Relaxed structures: Pd3Ti on amorphous Al2O3

The learned potential PET-MAD made the oxide and the electrode by melting and quenching. DFT then relaxed the atoms toward forces of 0.1 eV/Å.

A periodic stack of oxide and electrode (Al58O87Pd59Ti19), relaxed in r2SCAN:
223
Lattice="10.5 0 0 0 10.5 0 0 0 26.3882" pbc="T T T"
Al 9.92 3.565 0.236
O 1.808 6.261 0.43
O 6.743 6.294 0.52
Al 0.159 6.598 0.598
O 9.053 2.091 0.876
O 1.22 3.476 0.895
O 6.531 3.67 1.007
O 4.481 1.884 1.061
O 3.993 4.767 1.077
Al 7.262 2.02 1.159
O 9.809 5.162 1.222
O 2.287 9.734 1.214
Al 4.906 0.087 1.297
O 6.653 0.346 1.416
Al 9.898 0.583 1.386
O 5.457 8.649 1.46
Al 7.363 9.252 1.623
Al 4.936 3.436 1.784
Al 2.72 5.756 1.805
O 0.147 7.851 1.883
O 0.807 1.28 2.116
Al 6.915 6.218 2.296
Al 1.71 8.522 2.321
O 8.975 9.859 2.316
O 3.012 7.384 2.543
Al 1.325 3.096 2.63
O 7.722 7.767 2.614
Al 2.331 0.528 2.687
O 4.1 0.081 2.887
Al 4.662 7.876 2.936
O 7.468 2.176 2.996
O 7.795 4.895 3.036
Al 9.524 4.948 2.956
O 2.05 4.878 3.2
O 5.4 6.29 3.158
Al 9.37 8.137 3.166
O 2.613 2.173 3.429
O 10.308 3.486 3.501
O 5.314 3.652 3.482
O 1.515 9.697 3.649
O 9.744 6.407 3.823
Al 7.089 3.622 4.083
Al 7.943 1.18 4.393
Al 4.883 0.034 4.511
O 4.785 8.752 4.456
Al 4.883 5.007 4.608
O 9.695 0.796 4.704
O 6.528 0.349 4.821
O 9.865 8.549 4.871
Al 10.072 2.539 5.039
Al 2.333 5.355 5.005
Al 0.368 9.987 5.03
Al 2.779 2.418 5.188
O 8.313 2.818 5.22
O 3.797 6.38 5.161
O 3.473 4.011 5.369
O 6.461 4.788 5.404
Al 10.085 6.853 5.492
O 3.679 0.89 5.58
O 1.136 2.607 5.739
O 1.077 6.113 5.868
Al 4.627 7.749 5.908
O 1.315 10.081 6.44
O 6.126 7.284 6.543
Al 7.07 5.868 6.685
O 8.865 6.311 6.672
O 3.799 8.87 7.002
Al 2.921 10.478 6.971
Ti 9.31 6.219 8.563
Pd 1.063 9.136 8.704
Pd 6.806 10.073 8.711
Pd 4.193 6.114 8.848
Pd 1.439 6.466 8.788
Pd 9.4 1.048 8.87
Pd 6.842 5.006 8.934
Ti 3.947 8.694 8.897
Pd 4.287 0.788 9.005
Pd 1.61 1.167 9.022
Pd 6.928 2.293 8.961
Pd 1.538 3.788 8.977
Pd 4.42 3.478 9.144
Pd 9.264 3.727 9.248
Pd 9.024 8.4 9.461
Pd 6.292 7.585 9.703
Ti 7.872 0.441 10.675
Ti 2.824 4.942 10.755
Ti 1.063 7.87 10.832
Pd 2.672 9.925 10.926
Pd 10.481 10.326 10.948
Ti 0.303 2.477 11.019
Pd 0.24 5.289 10.974
Pd 5.325 9.716 11.035
Pd 2.957 2.369 11.082
Pd 8.154 6.163 11.068
Ti 7.667 3.489 11.208
Pd 5.455 4.977 11.243
Pd 3.821 7.356 11.231
Pd 5.66 1.945 11.299
Pd 8.593 8.786 12.11
Ti 6.298 7.86 12.491
Pd 9.212 1.247 12.854
Pd 1.44 1.155 13.013
Pd 1.814 3.905 13.013
Pd 9.455 4.019 13.012
Pd 1.727 6.578 13.009
Pd 6.774 0.09 13.126
Pd 4.102 0.668 13.135
Ti 4.482 3.321 13.076
Ti 9.56 6.682 13.14
Ti 3.149 8.796 13.269
Pd 7.02 5.448 13.444
Pd 0.591 8.985 13.355
Pd 4.314 5.922 13.516
Pd 7.057 2.716 13.775
Pd 5.346 9.008 14.746
Pd 8.517 9.239 14.738
Ti 0.235 2.737 14.871
Pd 2.863 2.37 15.149
Pd 0.314 5.348 15.071
Pd 0.103 0.386 15.212
Pd 5.287 4.081 15.391
Ti 2.772 4.932 15.396
Pd 8.494 6.663 15.445
Pd 2.805 10.135 15.419
Pd 5.411 1.235 15.458
Ti 5.826 6.674 15.507
Pd 2.996 7.431 15.452
Ti 7.902 0.976 15.584
Ti 8.028 4.218 15.687
Pd 0.443 8.234 16.079
Pd 7.277 8.448 17.037
Pd 9.363 2.347 17.084
Pd 1.317 3.56 17.113
Pd 4.21 5.537 17.438
Pd 4.684 8.162 17.417
Pd 1.501 0.875 17.534
Pd 6.559 2.99 17.47
Pd 1.62 6.209 17.534
Pd 9.484 10.093 17.477
Pd 9.577 5.075 17.613
Pd 6.915 5.696 17.581
Pd 4.163 0.422 17.72
Pd 6.832 0.393 17.712
Ti 3.887 2.997 17.703
Ti 9.343 7.551 17.905
Ti 2.436 8.993 17.914
O 3.23 3.444 19.393
Al 8.333 4.41 19.714
O 3.249 8.688 19.679
Al 1.92 2.186 19.805
O 9.103 7.861 19.839
O 6.575 10.061 19.934
O 8.372 2.615 20.029
O 0.797 3.595 20.047
Al 2.189 4.948 20.008
O 6.719 4.995 19.967
O 5.808 7.707 20.112
Al 7.423 8.477 20.121
Al 4.891 9.332 20.18
O 1.296 6.704 20.274
O 0.657 0.966 20.424
Al 7.122 1.258 20.356
Al 5.486 6.029 20.55
O 3.722 5.875 20.624
Al 9.691 1.785 20.905
O 9.439 5.277 20.912
Al 10.159 6.897 20.92
Al 2.609 7.702 21.065
O 5.776 1.875 21.174
O 8.566 0.477 21.316
O 2.846 1.599 21.373
Al 1.663 0.346 21.746
O 1.625 9.083 21.735
Al 0.198 4.271 21.794
O 1.88 4.696 21.86
O 4.56 9.618 21.862
O 7.563 8.425 21.955
Al 4.376 2.114 22.115
O 10.028 2.743 22.311
O 5.877 6.011 22.351
O 4.466 3.855 22.587
Al 3.314 5.303 22.574
O 10.403 7.369 22.649
O 3.182 7.16 22.687
Al 8.26 9.905 22.654
Al 6.665 7.401 23.114
Al 6.043 4.425 23.192
O 0.821 0.28 23.305
O 7.377 3.285 23.299
Al 0.71 8.922 23.281
O 6.898 0.148 23.431
Al 5.244 10.031 23.381
O 10.051 4.893 23.451
O 4.551 1.202 23.713
O 9.402 9.287 23.85
Al 9.248 3.352 23.893
Al 9.51 6.453 23.935
O 7.802 6.603 24.122
Al 7.233 1.702 24.155
O 5.69 8.439 24.214
O 8.947 1.543 24.312
O 2.937 5.445 24.355
Al 3.105 7.226 24.48
O 2.027 8.684 24.698
Al 0.078 1.002 24.781
O 5.708 4.736 24.916
O 0.289 2.897 25.079
O 3.54 3.163 25.403
Al 4.628 1.709 25.522
O 8.6 4.132 25.533
O 9.967 7.286 25.52
Al 9.12 8.891 25.543
O 1.797 1.02 25.577
Al 4.064 4.982 25.636
O 6.414 1.838 25.662
Al 1.911 2.759 25.823
O 4.326 6.963 25.769
Al 2.536 9.974 25.886
O 4.278 10.387 25.955
Al 7.045 4.752 26.067
Al 5.919 7.774 26.062
O 10.059 10.285 26.158
O 7.55 8.748 26.29

A periodic stack of oxide and electrode (Al58O87Pd59Ti19), relaxed in r2SCAN:
223
Lattice="10.5 0 0 0 10.5 0 0 0 27.3461" pbc="T T T"
O 6.225 3.654 0.265
O 8.965 4.855 0.332
Al 2.856 6.16 0.266
Al 0.368 0.775 0.414
Al 5.839 1.968 0.55
O 6.26 6.14 0.478
O 4.058 1.605 0.609
O 3.502 4.427 0.582
O 1.759 10.151 0.848
Al 3.585 10.372 0.824
Al 2.846 2.862 0.934
O 1.098 6.241 0.962
Al 7.316 4.853 1.095
Al 1.133 8.185 1.081
Al 5.692 7.77 1.184
O 9.831 8.528 1.27
Al 10.129 5.512 1.521
O 4.034 6.958 1.537
O 4.975 9.643 1.674
O 10.162 1.403 1.891
O 6.239 1.61 2.219
O 8.928 6.447 2.425
O 8.084 9.991 2.537
O 2.323 2.616 2.627
O 6.663 7.825 2.64
O 0.23 4.333 2.662
O 1.911 8.082 2.706
Al 6.315 10.357 2.733
O 7.38 4.362 2.778
Al 8.517 8.229 2.783
Al 0.544 2.622 2.861
Al 3.281 6.866 3.161
Al 9.241 0.667 3.374
Al 6.646 2.914 3.564
O 2.671 5.266 3.66
Al 8.072 5.746 3.896
O 7.911 1.705 4.071
O 4.875 3.206 4.078
Al 3.055 3.445 4.131
Al 1.065 8.617 4.143
O 10.151 9.683 4.19
O 10.448 1.782 4.253
Al 0.826 5.205 4.268
O 5.987 9.752 4.338
Al 6.15 7.843 4.45
O 4.248 7.61 4.487
O 8.264 7.648 4.506
O 6.404 6.015 4.706
O 9.508 5.097 4.759
O 0.911 6.967 4.843
O 1.44 3.691 5.09
O 2.191 9.482 5.159
O 6.984 3.519 5.456
O 3.356 1.966 5.582
Al 0.441 2.388 5.832
Al 5.02 2.652 5.832
Al 7.911 1.939 5.891
Al 3.422 8.371 5.888
Al 5.97 10.073 6.107
Al 10.076 10.079 6.072
Al 2.72 0.427 6.241
Al 6.432 5.055 6.204
O 8.545 0.318 6.276
O 6.141 1.337 6.263
Al 8.239 7.692 6.329
O 6.59 8.38 6.312
O 0.91 0.771 6.454
O 9.394 2.983 6.504
Al 9.347 4.77 6.498
O 4.221 9.85 6.476
O 7.978 5.919 6.743
Al 0.836 7.123 6.7
O 9.939 8.36 6.653
O 4.916 4.207 6.803
O 2.474 7.526 7.04
O 0.227 5.574 7.173
Ti 4.793 4.245 8.737
Pd 2.248 4.356 8.661
Pd 2.538 1.56 8.841
Pd 5.208 0.882 8.946
Pd 7.21 2.983 8.957
Pd 7.837 0.147 9.072
Pd 6.876 5.773 9.068
Pd 6.04 8.558 9.247
Pd 0.046 2.9 9.271
Pd 3.208 9.406 9.259
Pd 9.901 5.587 9.383
Pd 0.327 10.394 9.45
Pd 8.819 8.117 9.46
Pd 3.862 6.279 9.896
Pd 1.187 7.544 10.016
Ti 8.46 4.16 10.72
Pd 3.611 3.061 10.774
Pd 8.986 1.547 10.924
Ti 1.424 4.865 10.896
Ti 4.095 0.407 11.097
Ti 1.168 1.591 11.09
Pd 6.247 1.923 11.203
Pd 5.725 4.761 11.262
Ti 7.056 9.695 11.304
Pd 7.108 7.09 11.51
Pd 4.593 8.44 11.461
Ti 9.736 7.043 11.582
Pd 1.915 9.667 11.641
Pd 9.578 9.474 11.672
Pd 2.448 6.815 12.338
Pd 10.329 3.37 12.516
Pd 2.623 4.164 13.041
Ti 7.994 1.977 13.149
Pd 7.781 4.668 13.076
Ti 4.838 6.272 13.122
Pd 2.87 1.317 13.151
Ti 5.053 3.148 13.176
Pd 5.641 0.576 13.439
Pd 0.201 0.742 13.375
Pd 0.306 5.696 13.72
Pd 6.075 8.386 13.844
Pd 0.579 8.478 13.771
Pd 3.376 8.938 13.827
Pd 8.54 7.271 13.89
Pd 8.172 10.09 13.923
Pd 9.667 2.495 15.129
Ti 2.193 6.724 15.144
Pd 6.825 3.128 15.197
Ti 1.589 3.622 15.245
Pd 4.089 4.811 15.233
Pd 6.568 5.909 15.291
Pd 4.207 2.068 15.369
Ti 8.993 4.976 15.39
Ti 4.678 10.117 15.712
Pd 1.563 1.248 15.87
Pd 9.926 10.002 15.911
Pd 4.521 7.574 15.954
Pd 10.216 7.209 16.075
Ti 7.484 8.212 16.085
Ti 7.873 0.856 16.239
Pd 2.102 9.064 16.213
Pd 0.529 4.802 17.248
Pd 2.889 3.208 17.433
Ti 5.635 4.593 17.411
Pd 5.891 1.931 17.477
Pd 8.614 3.272 17.466
Pd 3.048 5.904 17.589
Pd 8.302 5.923 17.665
Pd 3.496 0.44 17.799
Pd 6.184 9.74 17.796
Ti 0.346 2.252 18.04
Pd 8.794 8.641 18.082
Pd 5.872 7.06 18.156
Ti 3.409 8.428 18.267
Pd 0.69 10.289 18.251
Pd 0.995 7.463 18.421
Pd 8.396 0.824 18.66
Pd 6.901 3.783 19.289
O 0.633 2.556 19.888
O 3.523 8.678 20.172
O 6.521 7.118 20.521
Al 10.174 1.185 20.614
O 1.743 5.092 20.712
O 0.572 10.072 20.808
O 5.692 3.577 21.015
Al 6.012 5.324 21.038
Al 0.598 6.459 20.967
Al 4.907 7.815 20.954
Al 2.081 9.223 21.086
O 9.559 7.486 21.171
O 8.804 0.323 21.339
O 4.392 6.07 21.29
Al 0.672 3.647 21.422
Al 7.859 7.181 21.69
O 1.686 7.649 21.837
Al 9.545 9.27 21.755
Al 3.166 4.808 21.855
O 9.892 2.398 22.032
O 6.607 1.014 22.146
O 5.253 9.065 22.146
O 2.209 3.233 22.219
O 10.423 5.162 22.293
Al 5.663 2.488 22.482
O 7.125 5.737 22.473
Al 8.277 1.669 22.626
O 7.945 8.681 22.575
O 2.541 10.138 22.571
Al 6.829 9.972 23.028
O 4.439 3.827 23.079
O 4.338 1.289 23.309
O 7.239 3.085 23.304
O 10.386 9.538 23.317
Al 4.23 9.925 23.311
Al 3.11 2.511 23.544
O 2.882 5.681 23.457
Al 2.232 7.262 23.457
Al 1.262 0.06 23.738
Al 7.159 4.711 23.933
Al 10.361 5.45 24.007
O 8.172 0.568 24.122
O 3.348 8.407 24.227
O 1.547 1.676 24.306
O 0.657 7.026 24.297
O 5.742 9.778 24.457
Al 4.03 4.879 24.581
O 8.7 5.194 24.698
Al 10.389 8.554 24.799
O 5.808 4.839 25.116
O 3.104 3.42 25.156
O 0.456 4.351 25.347
O 1.284 9.646 25.312
Al 1.477 2.923 25.573
Al 8.264 1.105 25.787
Al 2.79 8.863 25.82
O 9.168 8.115 25.86
O 8.986 2.598 26.04
Al 9.299 4.231 26.065
O 3.853 5.959 26.094
Al 5.857 9.863 26.18
O 6.609 0.943 26.628
O 4.101 9.78 26.555
O 9.387 0.131 26.881
Al 5.203 5.011 26.877
O 2.25 7.828 27.065
O 1.395 2.272 27.246
O 6.836 8.798 27.275
Al 8.707 8.976 27.252

A periodic stack of oxide and electrode (Al58O87Pd59Ti19), relaxed in r2SCAN:
223
Lattice="10.5 0 0 0 10.5 0 0 0 27.2464" pbc="T T T"
O 4.55 2.245 0.121
Al 5.622 8.475 0.087
O 3.767 5.13 0.196
O 6.657 4.01 0.335
O 5.614 10.154 0.273
Al 0.531 3.228 0.434
O 0.219 1.482 0.491
O 7.312 8.02 0.545
Al 4.97 3.904 0.588
O 4.298 7.542 0.78
Al 2.181 5.123 0.949
O 0.162 9.458 1.01
Al 5.565 1.119 1.101
Al 7.841 3.322 1.361
O 9.588 3.832 1.354
O 1.993 3.476 1.601
Al 0.034 7.778 1.615
O 7.296 1.59 1.679
O 1.318 6.436 1.766
Al 0.61 0.413 1.883
O 9.021 6.846 2.266
Al 7.454 7.669 2.298
O 4.735 3.911 2.39
Al 4.352 7.341 2.526
O 2.148 0.825 2.608
O 4.58 1.31 2.577
Al 3.215 2.586 2.636
Al 9.342 5.125 2.679
O 6.027 6.628 2.672
O 7.718 4.375 2.821
Al 8.016 0.52 2.944
O 4.203 8.934 3.032
O 9.807 0.633 3.078
O 7.442 9.288 3.142
Al 6.043 4.886 3.154
Al 3.59 10.469 3.203
O 3.297 6.29 3.504
O 0.549 8.125 3.488
Al 1.467 6.55 3.576
O 0.078 5.335 3.93
O 2.807 2.798 4.38
O 7.865 1.224 4.551
O 3.875 0.184 4.948
Al 9.83 0.696 4.912
O 6.172 4.81 4.875
Al 7.481 8.981 5.004
O 7.501 7.284 5.133
Al 0.145 8.637 5.169
O 9.109 9.578 5.254
Al 3.418 6.344 5.405
O 1.67 6.619 5.369
Al 3.783 1.807 5.54
O 10.372 2.271 5.476
O 0.934 10.196 5.588
Al 1.516 3.004 5.689
O 4.419 7.692 5.746
Al 0.076 5.727 5.797
Al 7.367 5.753 5.874
O 6.281 10.011 5.917
Al 6.872 1.276 6.003
O 5.392 2.372 6.036
Al 4.535 9.368 6.001
O 3.68 4.775 6.121
O 8.892 4.887 6.063
Al 5.266 4.187 6.26
O 10.155 7.428 6.435
O 0.753 4.291 6.577
O 2.448 1.843 6.677
Al 9.525 3.32 6.785
Al 1.791 0.21 7.113
O 8.095 2.029 7.084
O 6.347 5.196 7.266
O 3.374 9.795 7.325
Ti 10.092 7.991 8.269
Pd 0.301 2.876 8.912
Pd 0.303 0.142 9.011
Ti 8.47 1.588 8.975
Ti 6.169 5.362 9.127
Pd 5.884 0.089 9.236
Ti 3.636 9.355 9.178
Pd 3.432 6.863 9.263
Pd 8.318 9.485 9.316
Pd 8.514 4.174 9.548
Pd 0.397 5.868 9.457
Pd 8.375 6.861 9.573
Pd 3.879 4.302 9.83
Pd 6.175 2.76 9.856
Pd 5.833 7.922 9.973
Pd 1.333 8.394 10.065
Pd 3.759 1.455 10.154
Ti 1.727 0.381 11.18
Pd 9.897 2.013 11.253
Pd 7.515 0.538 11.418
Pd 1.89 3.102 11.426
Pd 7.073 5.525 11.526
Pd 2.136 5.928 11.548
Ti 4.613 6.3 11.605
Pd 9.941 9.799 11.561
Ti 10.122 7.262 11.74
Pd 3.547 8.506 11.726
Pd 9.959 4.69 11.838
Ti 5.132 10.44 11.778
Ti 7.709 3.056 11.874
Pd 7.699 8.182 11.938
Ti 4.623 3.387 12.007
Pd 3.435 1.563 13.056
Pd 1.396 8.789 13.246
Pd 0.893 0.97 13.412
Pd 6.091 1.67 13.53
Pd 8.809 1.294 13.715
Pd 3.591 4.978 13.678
Pd 6.385 4.376 13.83
Pd 5.8 7.067 13.781
Pd 0.81 6.114 13.871
Pd 8.545 6.289 13.9
Ti 9.5 3.748 14.134
Pd 9.393 8.944 14.103
Pd 6.811 9.552 14.084
Pd 4.1 9.689 14.079
Pd 1.414 3.496 14.176
Pd 2.989 7.438 15.024
Ti 4.704 3.06 15.42
Pd 2.791 1.53 15.59
Pd 7.537 2.729 15.726
Pd 0.658 10.127 15.717
Ti 0.452 7.669 15.929
Ti 8.304 0.037 15.993
Pd 10.284 2.185 16.035
Ti 7.295 5.448 16.02
Pd 4.732 5.665 16.03
Ti 5.439 8.371 16.034
Pd 5.53 0.593 16.051
Pd 9.89 5.122 16.138
Pd 2.095 5.26 16.333
Pd 8.248 7.778 16.269
Pd 3.292 9.546 16.796
Pd 3.511 3.265 17.657
Pd 6.1 4.056 17.72
Ti 3.165 7.194 17.896
Pd 6.856 9.439 17.909
Pd 1.657 1.218 17.977
Pd 6.169 6.815 17.996
Pd 9.491 0.357 18.096
Pd 6.851 1.524 18.106
Ti 8.882 3.131 18.093
Pd 1.062 9.04 18.095
Ti 4.218 0.805 18.23
Pd 0.692 3.746 18.181
Pd 0.711 6.484 18.294
Pd 8.549 5.591 18.47
Pd 9.125 8.144 18.913
O 3.566 7.472 19.814
O 8.283 2.862 19.951
Al 6.853 3.968 20.03
O 4.653 10.468 19.965
O 2.35 4.449 20.61
Al 0.544 8.627 20.618
O 5.517 2.795 20.684
Al 3.699 9.093 20.672
O 2.025 9.736 20.72
O 0.244 2.217 20.772
O 1.093 6.873 20.763
Al 5.813 1.005 20.908
Al 2.839 6.143 20.905
Al 8.339 6.573 20.988
O 9.941 10.382 20.986
Al 9.05 1.69 21.087
O 7.524 0.619 21.16
Al 1.344 0.796 21.241
O 2.677 2.053 21.239
Al 3.893 3.446 21.301
O 7.146 5.229 21.287
Al 1.375 3.329 21.449
O 4.472 5.196 21.357
O 7.735 8.11 21.56
Al 8.408 9.666 21.708
O 4.233 8.767 22.319
O 9.472 6.119 22.37
O 5.234 0.818 22.537
Al 5.821 5.165 22.472
O 0.394 8.521 22.511
O 2.493 6.528 22.644
Al 0.689 6.78 22.597
O 9.112 2.409 22.78
O 0.958 0.784 23.027
O 3.946 3.331 23.184
O 1.207 3.633 23.232
O 6.367 3.682 23.34
O 5.557 6.654 23.391
O 8.834 10.029 23.437
Al 3.785 7.274 23.537
Al 0.1 9.838 23.603
Al 5.315 2.17 23.725
Al 4.654 10 23.68
Al 0.153 2.234 23.761
Al 7.924 3.075 23.95
Al 9.132 5.934 24.119
Al 2.766 4.054 24.311
O 6.314 9.405 24.325
O 0.317 6.411 24.449
Al 6.461 7.649 24.492
O 7.041 1.651 24.585
O 3.5 8.777 24.598
Al 7.692 0.022 24.706
O 8.729 4.391 24.699
O 4.383 0.991 24.764
O 3.442 5.718 24.835
O 8.122 7.25 24.969
O 10.06 1.587 25.244
O 0.626 9.524 25.27
O 2.49 2.919 25.623
Al 2.282 9.137 25.848
O 5.434 7.409 25.906
Al 3.401 1.511 26.121
Al 0.741 6.449 26.135
O 8.632 9.898 26.156
Al 10.306 0.261 26.394
Al 3.869 6.597 26.395
O 2.199 7.421 26.447
Al 8.581 8.128 26.517
O 2.564 0.104 26.709
O 0.97 4.837 26.902
O 9.996 7.274 27.087

A periodic stack of oxide and electrode (Al58O87Pd59Ti19), relaxed in r2SCAN:
223
Lattice="10.5 0 0 0 10.5 0 0 0 27.9919" pbc="T T T"
O 7.848 9.909 0.035
Al 3.683 1.55 0.106
O 4.515 3.144 0.076
O 4.88 0.147 0.418
Al 9.329 5.593 0.368
O 5.637 7.843 0.385
O 8.775 3.856 0.584
Al 2.227 5.883 0.631
Al 9.707 9.855 0.65
Al 6.124 3.545 0.687
Al 4.139 8.909 0.693
O 1.135 9.824 0.691
Al 6.579 0.29 0.863
O 9.815 1.098 0.881
O 7.016 2.024 0.876
O 8.169 6.658 0.929
O 0.495 5.503 0.958
O 2.869 7.412 1.217
Al 1.196 1.105 1.322
Al 8.838 2.373 1.617
O 5.768 5.115 1.61
Al 6.631 6.828 1.602
O 3.039 1.601 1.874
O 2.606 4.878 2.116
O 9.409 9.111 2.212
O 0.42 2.751 2.329
Al 0.83 4.489 2.474
O 3.962 9.25 2.461
O 6.678 10.06 2.488
Al 4.291 5.101 2.675
Al 3.14 7.772 2.946
O 0.971 0.308 3.063
O 8.138 2.316 3.189
O 7.017 7.553 3.228
Al 0.308 9.203 3.33
Al 3.699 2.18 3.389
O 4.444 6.657 3.446
Al 8.001 9.156 3.378
Al 5.19 9.895 3.546
O 4.595 3.734 3.711
O 5.1 1.155 3.822
O 10.354 4.914 3.807
O 1.58 7.997 3.783
Al 0.731 1.838 3.866
Al 6.884 1.624 4.148
O 2.247 2.635 4.357
O 9.495 8.992 4.571
Al 5.948 7.25 4.696
O 7.629 0.104 4.758
O 5.206 8.807 4.862
O 10.333 1.341 5.236
O 2.332 5.684 5.245
O 6.542 2.825 5.427
Al 5.208 4.008 5.422
Al 9.975 4.995 5.489
Al 1.515 7.178 5.468
Al 2.297 4.003 5.621
O 5.872 5.651 5.655
Al 9.024 0.284 5.815
O 10.324 6.691 5.916
O 7.558 7.459 5.918
Al 9.199 8.033 6.056
O 0.601 3.754 6.204
O 3.815 3.559 6.351
O 8.411 4.676 6.351
O 1.736 8.518 6.531
Al 7.634 3.103 6.79
O 8.73 1.755 6.943
Al 0.017 2.21 6.886
Al 7.212 6.034 6.935
O 9.62 9.512 6.991
O 1.125 0.889 7.394
Al 0.891 9.588 7.593
O 6.462 3.344 8.038
Pd 3.641 2.578 8.333
Pd 2.975 7.742 8.697
Pd 3.829 10.323 8.705
Pd 5.65 8.061 9.003
Ti 1.569 1.462 9.159
Pd 1.402 4.101 9.185
Pd 3.917 5.26 9.235
Pd 8.301 7.654 9.16
Pd 6.629 5.434 9.339
Pd 9.627 2.576 9.389
Pd 9.491 5.305 9.479
Ti 5.742 2.795 9.615
Pd 9.312 10.078 9.794
Pd 6.219 0.192 9.881
Ti 1.257 6.639 9.877
Pd 1.401 9.561 10.028
Ti 4.722 7.046 10.878
Ti 3.651 0.353 10.998
Pd 3.283 2.732 10.995
Ti 8.245 1.198 11.077
Pd 7.772 3.674 11.176
Pd 10.169 7.717 11.314
Pd 0.678 1.428 11.432
Ti 10.472 4.001 11.417
Ti 7.823 6.35 11.396
Pd 2.437 5.209 11.492
Pd 7.484 8.864 11.499
Pd 5.37 4.786 11.831
Pd 2.612 8.069 11.898
Pd 5.814 1.722 12.062
Pd 5.083 9.499 12.407
Pd 9.76 10.08 12.675
Pd 9.079 2.283 13.298
Pd 0.56 5.824 13.326
Pd 6.066 7.163 13.301
Pd 2.17 10.465 13.265
Pd 1.341 3.123 13.424
Pd 8.352 4.841 13.597
Ti 7.397 0.14 13.684
Pd 4.016 3.236 13.68
Pd 3.469 6.05 13.731
Pd 8.792 7.49 13.655
Ti 0.782 8.304 13.875
Pd 6.646 2.551 14.431
Pd 4.637 0.626 14.472
Ti 5.815 4.978 14.49
Ti 3.781 8.58 14.466
Ti 0.237 1.021 14.753
Pd 9.293 9.514 15.338
Pd 6.438 9.178 15.354
Pd 2.503 1.695 15.622
Ti 2.404 4.313 15.574
Ti 9.852 5.895 15.552
Pd 10.455 3.405 15.752
Pd 1.82 6.856 15.767
Pd 1.637 9.553 15.903
Pd 4.775 6.804 15.972
Pd 7.551 6.871 16.06
Pd 7.821 4.193 16.239
Pd 8.316 1.425 16.279
Pd 4.788 3.389 16.321
Ti 5.841 1.006 16.608
Pd 4.171 9.412 16.867
Pd 0.313 0.942 17.277
Pd 10.065 7.882 17.277
Ti 7.984 9.354 17.569
Pd 3.269 5.441 17.719
Pd 0.499 5.449 17.783
Pd 1.804 3.146 17.923
Pd 6.003 5.28 17.954
Pd 3.635 1.249 18.096
Pd 6.099 7.947 18.166
Pd 9.424 3.329 18.306
Ti 8.446 5.803 18.272
Pd 6.667 2.677 18.385
Pd 5.951 0.066 18.871
Pd 8.608 0.71 18.896
Ti 4.267 3.478 18.906
O 8.822 6.044 20.086
Al 9.973 4.571 20.427
O 3.83 3.934 20.713
Al 9.84 7.246 20.863
O 0.202 8.727 20.857
O 0.442 3.093 20.956
O 9.105 0.722 21.067
Al 2.233 2.992 21.22
O 0.511 5.866 21.24
O 2.587 1.319 21.283
O 6.326 5.878 21.511
O 8.61 3.829 21.602
Al 9.542 2.265 21.691
Al 4.763 5.043 21.768
O 8.465 8.063 21.811
Al 9.035 9.786 22.061
O 3.679 6.409 22.25
Al 1.205 8.88 22.246
O 2.894 9.324 22.259
Al 7.31 4.652 22.429
Al 1.917 5.854 22.431
Al 7.043 7.236 22.43
Al 3.379 0.601 22.616
O 2.153 4.109 22.636
O 5.758 3.866 22.873
O 5.795 8.305 23.012
Al 3.981 8.093 23.057
O 1.321 7.351 23.176
O 0.016 9.835 23.172
O 7.74 10.313 23.24
O 9.525 2.142 23.468
O 3.6 2.165 23.517
O 7.72 5.983 23.615
O 4.481 10.335 23.806
Al 6.182 9.91 23.987
Al 5.191 2.653 24.132
Al 2.708 3.69 24.308
O 10.201 5.129 24.442
Al 8.243 1.268 24.486
O 6.488 1.555 24.534
O 2.36 5.527 24.637
Al 10.181 3.356 24.654
Al 0.816 6.563 24.777
O 9.881 7.704 24.814
O 3.536 8.115 24.758
Al 10.297 9.466 24.873
O 1.328 2.735 25.085
Al 8.705 6.376 25.105
O 4.287 3.734 25.232
O 8.869 10.36 25.454
Al 4 9.746 25.613
O 8.823 2.745 25.683
O 5.785 9.302 25.728
O 1.223 10.154 25.71
Al 3.2 6.661 25.853
O 7.613 7.574 26.024
Al 1.862 1.312 26.083
O 4.994 6.303 26.062
O 3.586 0.927 26.183
O 1.509 7.25 26.341
O 8.991 5.394 26.602
Al 5.943 7.671 26.564
Al 8.349 9.08 26.593
Al 4.681 4.548 26.741
Al 8.19 3.837 26.866
O 6.494 4.19 27.044
O 3.285 8.944 27.126
O 3.129 5.362 27.249
O 9.989 8.794 27.201
Al 1.399 8.905 27.155
O 1.847 1.778 27.755
